Relaxed structures from a DFT study of gaseous MoCp2(OH)2; name: bis(cyclopentadienyl)dihydroxomolybdenum

They can include metastable forms and fragments. An ion may have rearranged or come apart. Learned potentials proposed many of the starting structures.

The neutral form of MoCp2(OH)2 (10 C, 12 H, 1 Mo and 2 O atoms, singlet), relaxed in ωB97X-D3(BJ):
25
pbc="F F F"
Mo 0.18 -0.166 0.151
C -0.201 -0.665 -2.044
C 1.11 -1.159 -1.769
C 1.952 -0.081 -1.444
C 1.196 1.117 -1.478
C -0.129 0.755 -1.894
H -1.052 -1.244 -2.397
H 1.393 -2.207 -1.712
H 2.971 -0.169 -1.076
H 1.571 2.121 -1.288
H -0.925 1.451 -2.135
C -0.52 1.688 1.312
C -1.535 1.289 0.381
C -2.027 -0.004 0.749
C -1.345 -0.361 1.948
C -0.445 0.662 2.29
H 0.035 2.624 1.316
H -1.924 1.905 -0.423
H -2.828 -0.561 0.268
H -1.42 -1.319 2.458
H 0.292 0.609 3.088
O 1.843 -0.294 1.241
H 1.898 -1.231 1.48
O 0.319 -2.125 0.671
H -0.41 -2.636 0.307

The cation of MoCp2(OH)2 (10 C, 12 H, 1 Mo and 2 O atoms, charge +1, doublet), relaxed in ωB97X-D3(BJ):
25
pbc="F F F"
Mo 0.178 0.036 0.284
C -1.442 1.008 -1.059
C -2.088 0.54 0.127
C -1.605 1.321 1.209
C -0.636 2.217 0.714
C -0.514 2.017 -0.692
H -1.633 0.654 -2.071
H -2.841 -0.245 0.191
H -1.883 1.187 2.253
H -0.021 2.89 1.308
H 0.161 2.555 -1.357
C 0.703 -0.875 -1.821
C -0.339 -1.673 -1.238
C 0.168 -2.268 -0.065
C 1.519 -1.837 0.088
C 1.854 -1.011 -1.016
H 0.631 -0.284 -2.733
H -1.346 -1.8 -1.633
H -0.385 -2.888 0.639
H 2.167 -2.089 0.926
H 2.799 -0.492 -1.169
O 0.117 -0.642 2.114
H 0.32 0.014 2.793
O 1.737 1.077 0.838
H 2.378 0.588 1.369

The anion of MoCp2(OH)2 (10 C, 12 H, 1 Mo and 2 O atoms, charge -1, quartet), relaxed in ωB97X-D3(BJ):
25
pbc="F F F"
Mo 0.092 -1.06 0.032
C -0.045 0.357 -1.847
C 0.989 1.345 -1.649
C 0.393 2.521 -1.198
C -1.024 2.311 -1.129
C -1.295 1.007 -1.54
H 0.039 -0.502 -2.519
H 2.058 1.188 -1.819
H 0.918 3.435 -0.905
H -1.76 3.039 -0.773
H -2.276 0.531 -1.617
C -0.739 -1.482 2.198
C 0.682 -1.484 2.275
C 1.142 -0.167 1.96
C 0.003 0.625 1.657
C -1.166 -0.175 1.829
H -1.384 -2.35 2.336
H 1.311 -2.345 2.503
H 2.182 0.155 1.903
H 0.017 1.654 1.297
H -2.192 0.147 1.654
O -1.138 -2.371 -0.872
H -0.585 -2.913 -1.449
O 1.632 -2.022 -0.878
H 2.146 -1.443 -1.45
